Relaxed surfaces of Ti2InN (P63/mmc)

Miller indices refer to the conventional cell with roughly a = 3.1 Å, c = 14.0 Å. A slab's termination, or an adsorbate's site, needn't be the most stable one. Unless it was free, the lattice is the bulk crystal's, which may come from another functional.

A (0001) slab (2 In, 2 N and 4 Ti atoms), relaxed in RPBE with the first 3 atoms held:
8
Lattice="3.1163 0 0 -1.5582 2.6988 0 0 0 26.4371" pbc="T T F"
N 0 0 10.891
Ti 0 1.799 12.004
In 1.558 0.9 14.433
In 0 1.799 7.277
Ti 1.558 0.9 9.783
Ti 0 1.799 16.874
N 0 0 17.98
Ti 1.558 0.9 19.074

A (0001) slab with OH added as an adsorbate (1 H, 6 In, 6 N, 1 O and 12 Ti atoms), relaxed in RPBE with the first 15 atoms held:
26
Lattice="0 5.3976 0 -4.6745 2.6988 0 0 0 26.4371" pbc="T T F"
In -3.116 1.799 6.027
In 0 1.799 6.027
In -1.558 4.498 6.027
Ti -1.558 0.9 8.533
Ti -3.116 3.598 8.533
Ti 0 3.598 8.533
N 0 0 9.641
N -1.558 2.699 9.641
N -3.116 5.398 9.641
Ti -3.116 1.799 10.754
Ti 0 1.799 10.754
Ti -1.558 4.498 10.754
In -1.558 0.9 13.183
In -3.116 3.598 13.183
In 0 3.598 13.183
Ti 0 1.798 15.626
Ti -1.558 4.497 15.626
Ti -3.116 7.196 15.602
N -1.569 2.692 16.724
N -3.116 5.409 16.724
N -4.664 8.089 16.724
Ti -3.116 3.581 17.821
Ti -4.66 6.305 17.821
Ti -1.572 6.304 17.821
O -3.116 7.195 19.067
H -3.116 7.196 20.033

A (0001) slab with OH added as an adsorbate (1 H, 6 In, 6 N, 1 O and 12 Ti atoms), relaxed in RPBE with the first 15 atoms held:
26
Lattice="0 5.3976 0 -4.6745 2.6988 0 0 0 26.4371" pbc="T T F"
In -3.116 1.799 6.027
In 0 1.799 6.027
In -1.558 4.498 6.027
Ti -1.558 0.9 8.533
Ti -3.116 3.598 8.533
Ti 0 3.598 8.533
N 0 0 9.641
N -1.558 2.699 9.641
N -3.116 5.398 9.641
Ti -3.116 1.799 10.754
Ti 0 1.799 10.754
Ti -1.558 4.498 10.754
In -1.558 0.9 13.183
In -3.116 3.598 13.183
In 0 3.598 13.183
Ti -3.116 1.829 15.622
Ti -0.025 1.785 15.622
Ti -1.533 4.483 15.622
N -3.116 5.398 16.623
N 0 0 16.746
N -1.558 2.699 16.746
Ti -3.116 3.667 17.828
Ti -4.615 6.263 17.828
Ti -1.618 6.263 17.828
O -3.116 5.397 19.14
H -3.116 5.398 20.11
